Relaxed surfaces of ZnRu4P2 (I4/mmm)

Miller indices refer to the conventional cell with roughly a = 3.0 Å, c = 19.7 Å. A slab's termination, or an adsorbate's site, needn't be the most stable one. Unless it was free, the lattice is the bulk crystal's, which may come from another functional.

A (001) slab (4 P, 8 Ru and 2 Zn atoms), relaxed in r2SCAN with the first 7 atoms held:
14
Lattice="4.0541 0 0 0 4.0541 0 0 0 25.3058" pbc="T T F"
P 0 0 6.318
Ru 2.027 0 7.39
Ru 0 2.027 7.395
Zn 0 0 9.003
Zn 2.027 2.027 9.003
Ru 2.027 0 10.745
Ru 0 2.027 10.745
P 0 0 12.017
P 2.027 2.027 12.025
Ru 0 2.027 13.436
Ru 2.027 0 13.523
Ru 0 0 15.319
Ru 2.027 2.027 15.322
P 0 2.027 16.451

A (001) slab (4 P, 8 Ru and 2 Zn atoms), relaxed in r2SCAN with the first 7 atoms held:
14
Lattice="4.0541 0 0 0 4.0541 0 0 0 25.3058" pbc="T T F"
P 0 2.027 6.35
Ru 0 0 7.477
Ru 2.027 2.027 7.475
Ru 2.027 0 9.322
Ru 0 2.027 9.322
P 0 0 10.759
P 2.027 2.027 10.759
Ru 2.027 0 12.043
Ru 0 2.027 12.029
Zn 0 0 13.757
Zn 2.027 2.027 13.888
Ru 2.027 0 15.429
Ru 0 2.027 15.426
P 0 0 16.492

A (001) slab with H2O added as an adsorbate (2 H, 1 O, 16 P, 32 Ru and 8 Zn atoms), relaxed in r2SCAN with the first 28 atoms held:
59
Lattice="8.1082 0 0 0 8.1082 0 0 0 25.3058" pbc="T T F"
P 0 0 6.318
P 4.054 0 6.318
P 0 4.054 6.318
P 4.054 4.054 6.318
Ru 2.027 0 7.39
Ru 6.081 0 7.39
Ru 0 2.027 7.395
Ru 4.054 2.027 7.395
Ru 2.027 4.054 7.39
Ru 6.081 4.054 7.39
Ru 0 6.081 7.395
Ru 4.054 6.081 7.395
Zn 0 0 9.003
Zn 4.054 0 9.003
Zn 2.027 2.027 9.003
Zn 6.081 2.027 9.003
Zn 0 4.054 9.003
Zn 4.054 4.054 9.003
Zn 2.027 6.081 9.003
Zn 6.081 6.081 9.003
Ru 2.027 0 10.745
Ru 6.081 0 10.745
Ru 0 2.027 10.745
Ru 4.054 2.027 10.745
Ru 2.027 4.054 10.745
Ru 6.081 4.054 10.745
Ru 0 6.081 10.745
Ru 4.054 6.081 10.745
P 0 0.011 12.02
P 2.012 2.027 12.029
P 6.094 2.027 12.03
P 0 4.04 12.019
P 4.053 4.066 12.022
P 2.041 6.08 12.032
P 6.066 6.08 12.029
P 4.054 8.094 12.019
Ru 4.045 2.02 13.425
Ru 8.103 6.07 13.425
Ru 8.105 2.022 13.455
Ru 2.023 4.049 13.518
Ru 6.078 4.048 13.516
Ru 4.052 6.077 13.453
Ru 2.023 8.103 13.516
Ru 6.078 8.103 13.514
Ru 4.057 0.101 15.324
Ru 2.13 2.025 15.329
Ru 5.98 2.026 15.32
Ru 4.056 3.948 15.323
Ru 8.106 4.153 15.326
Ru 1.919 6.082 15.326
Ru 6.186 6.084 15.328
Ru 0 8.01 15.315
P 8.106 2.024 16.204
P 4.051 6.077 16.201
P 4.056 2.025 16.689
P 8.107 6.082 16.69
H 7.717 0.478 18.796
H 6.617 1.526 18.829
O 7.568 1.418 18.94

A (001) slab with H2O added as an adsorbate (2 H, 1 O, 16 P, 32 Ru and 8 Zn atoms), relaxed in r2SCAN with the first 28 atoms held:
59
Lattice="8.1082 0 0 0 8.1082 0 0 0 25.3058" pbc="T T F"
P 0 2.027 6.35
P 4.054 2.027 6.35
P 0 6.081 6.35
P 4.054 6.081 6.35
Ru 0 0 7.477
Ru 4.054 0 7.477
Ru 2.027 2.027 7.475
Ru 6.081 2.027 7.475
Ru 0 4.054 7.477
Ru 4.054 4.054 7.477
Ru 2.027 6.081 7.475
Ru 6.081 6.081 7.475
Ru 2.027 0 9.322
Ru 6.081 0 9.322
Ru 0 2.027 9.322
Ru 4.054 2.027 9.322
Ru 2.027 4.054 9.322
Ru 6.081 4.054 9.322
Ru 0 6.081 9.322
Ru 4.054 6.081 9.322
P 0 0 10.759
P 4.054 0 10.759
P 2.027 2.027 10.759
P 6.081 2.027 10.759
P 0 4.054 10.759
P 4.054 4.054 10.759
P 2.027 6.081 10.759
P 6.081 6.081 10.759
Ru 2.027 0 12.047
Ru 6.081 0 12.047
Ru 0 2.027 12.03
Ru 4.054 2.027 12.031
Ru 2.027 4.054 12.047
Ru 6.081 4.054 12.047
Ru 0 6.081 12.03
Ru 4.054 6.081 12.031
Zn 0.001 0 13.757
Zn 4.056 0 13.757
Zn 0.001 4.054 13.757
Zn 4.054 4.054 13.759
Zn 2.027 2.028 13.891
Zn 6.081 2.027 13.891
Zn 2.027 6.08 13.891
Zn 6.081 6.081 13.891
Ru 2.031 0 15.424
Ru 6.081 0 15.424
Ru 0 2.029 15.427
Ru 4.053 2.027 15.427
Ru 2.027 4.054 15.429
Ru 6.082 4.054 15.426
Ru 0 6.079 15.427
Ru 4.053 6.081 15.427
P 0 0 16.477
P 4.057 0 16.488
P 0 4.054 16.49
P 4.056 4.054 16.486
H 1.922 0.758 19.074
H 1.922 7.351 19.074
O 1.387 0 19.331

A (001) slab with NH3 added as an adsorbate (3 H, 1 N, 16 P, 32 Ru and 8 Zn atoms), relaxed in r2SCAN with the first 28 atoms held:
60
Lattice="8.1082 0 0 0 8.1082 0 0 0 25.3058" pbc="T T F"
P 0 0 6.318
P 4.054 0 6.318
P 0 4.054 6.318
P 4.054 4.054 6.318
Ru 2.027 0 7.39
Ru 6.081 0 7.39
Ru 0 2.027 7.395
Ru 4.054 2.027 7.395
Ru 2.027 4.054 7.39
Ru 6.081 4.054 7.39
Ru 0 6.081 7.395
Ru 4.054 6.081 7.395
Zn 0 0 9.003
Zn 4.054 0 9.003
Zn 2.027 2.027 9.003
Zn 6.081 2.027 9.003
Zn 0 4.054 9.003
Zn 4.054 4.054 9.003
Zn 2.027 6.081 9.003
Zn 6.081 6.081 9.003
Ru 2.027 0 10.745
Ru 6.081 0 10.745
Ru 0 2.027 10.745
Ru 4.054 2.027 10.745
Ru 2.027 4.054 10.745
Ru 6.081 4.054 10.745
Ru 0 6.081 10.745
Ru 4.054 6.081 10.745
P 0 0.008 12.018
P 2.016 2.027 12.028
P 6.092 2.026 12.028
P 0 4.044 12.018
P 4.054 4.066 12.023
P 2.041 6.08 12.031
P 6.067 6.081 12.032
P 4.054 8.095 12.022
Ru 4.055 2.025 13.417
Ru 0 6.078 13.418
Ru 4.053 6.079 13.447
Ru 2.024 0 13.519
Ru 6.083 0 13.521
Ru -0.001 2.025 13.45
Ru 2.024 4.048 13.52
Ru 6.084 4.049 13.521
Ru 4.053 0.108 15.326
Ru 2.106 2.026 15.321
Ru 6.001 2.027 15.326
Ru 4.053 3.944 15.325
Ru 0.001 4.13 15.32
Ru 1.915 6.082 15.329
Ru 6.193 6.081 15.329
Ru 0.001 8.03 15.318
P 4.054 6.079 16.193
P -0.001 2.025 16.257
P 4.051 2.026 16.693
P 0 6.08 16.694
N 0.039 2.009 18.313
H 7.827 1.1 18.632
H 0.998 2.169 18.606
H 7.541 2.744 18.664

A (001) slab with NH3 added as an adsorbate (3 H, 1 N, 16 P, 32 Ru and 8 Zn atoms), relaxed in r2SCAN with the first 28 atoms held:
60
Lattice="8.1082 0 0 0 8.1082 0 0 0 25.3058" pbc="T T F"
P 0 2.027 6.35
P 4.054 2.027 6.35
P 0 6.081 6.35
P 4.054 6.081 6.35
Ru 0 0 7.477
Ru 4.054 0 7.477
Ru 2.027 2.027 7.475
Ru 6.081 2.027 7.475
Ru 0 4.054 7.477
Ru 4.054 4.054 7.477
Ru 2.027 6.081 7.475
Ru 6.081 6.081 7.475
Ru 2.027 0 9.322
Ru 6.081 0 9.322
Ru 0 2.027 9.322
Ru 4.054 2.027 9.322
Ru 2.027 4.054 9.322
Ru 6.081 4.054 9.322
Ru 0 6.081 9.322
Ru 4.054 6.081 9.322
P 0 0 10.759
P 4.054 0 10.759
P 2.027 2.027 10.759
P 6.081 2.027 10.759
P 0 4.054 10.759
P 4.054 4.054 10.759
P 2.027 6.081 10.759
P 6.081 6.081 10.759
Ru 2.025 0 12.042
Ru 6.084 0 12.042
Ru 0.001 2.024 12.026
Ru 4.055 2.028 12.033
Ru 2.028 4.054 12.05
Ru 6.081 4.054 12.05
Ru 0.001 6.084 12.026
Ru 4.055 6.08 12.033
Zn 0.001 4.053 13.744
Zn 4.056 8.107 13.744
Zn 0.003 0 13.772
Zn 4.056 4.053 13.778
Zn 2.022 2.019 13.902
Zn 6.091 2.02 13.903
Zn 2.022 6.087 13.902
Zn 6.09 6.086 13.902
Ru 4.056 1.995 15.439
Ru 2 4.053 15.438
Ru 6.113 4.053 15.441
Ru 4.056 6.109 15.439
Ru 0.003 2.07 15.459
Ru 0.003 6.037 15.456
Ru 2.074 8.107 15.457
Ru 6.042 8.107 15.455
P 0.004 0 16.376
P 4.056 4.052 16.44
P 0.003 4.054 16.566
P 4.058 8.106 16.566
N 8.098 8.093 18.405
H 7.171 0.26 18.718
H 0.688 0.641 18.743
H 0.204 7.152 18.722

A (001) slab with NH3 added as an adsorbate (3 H, 1 N, 16 P, 32 Ru and 8 Zn atoms), relaxed in r2SCAN with the first 28 atoms held:
60
Lattice="8.1082 0 0 0 8.1082 0 0 0 25.3058" pbc="T T F"
P 0 2.027 6.35
P 4.054 2.027 6.35
P 0 6.081 6.35
P 4.054 6.081 6.35
Ru 0 0 7.477
Ru 4.054 0 7.477
Ru 2.027 2.027 7.475
Ru 6.081 2.027 7.475
Ru 0 4.054 7.477
Ru 4.054 4.054 7.477
Ru 2.027 6.081 7.475
Ru 6.081 6.081 7.475
Ru 2.027 0 9.322
Ru 6.081 0 9.322
Ru 0 2.027 9.322
Ru 4.054 2.027 9.322
Ru 2.027 4.054 9.322
Ru 6.081 4.054 9.322
Ru 0 6.081 9.322
Ru 4.054 6.081 9.322
P 0 0 10.759
P 4.054 0 10.759
P 2.027 2.027 10.759
P 6.081 2.027 10.759
P 0 4.054 10.759
P 4.054 4.054 10.759
P 2.027 6.081 10.759
P 6.081 6.081 10.759
Ru 4.057 2.027 12.042
Ru 8.099 2.027 12.004
Ru 0.003 6.081 12.049
Ru 4.053 6.081 12.023
Ru 2.022 0.01 12.053
Ru 6.083 0.001 12.051
Ru 2.022 4.044 12.053
Ru 6.083 4.053 12.051
Zn 0.003 0.144 13.791
Zn 0.003 3.91 13.791
Zn 4.051 4.06 13.75
Zn 2.088 6.081 13.834
Zn 6.037 6.081 13.849
Zn 4.051 8.102 13.75
Zn 1.952 2.027 13.955
Zn 6.202 2.027 13.961
Ru 0.01 6.081 15.201
Ru 4.08 2.027 15.369
Ru 2.021 4.1 15.425
Ru 6.077 4.064 15.435
Ru 4.069 6.081 15.441
Ru 2.021 8.063 15.425
Ru 6.077 8.098 15.435
Ru 0.103 2.027 15.894
P 4.045 0.011 16.468
P 4.045 4.043 16.468
P 8.069 4.265 16.484
P 8.069 7.898 16.484
N 1.112 2.027 17.843
H 1.701 1.206 17.955
H 1.701 2.848 17.955
H 0.405 2.027 18.571
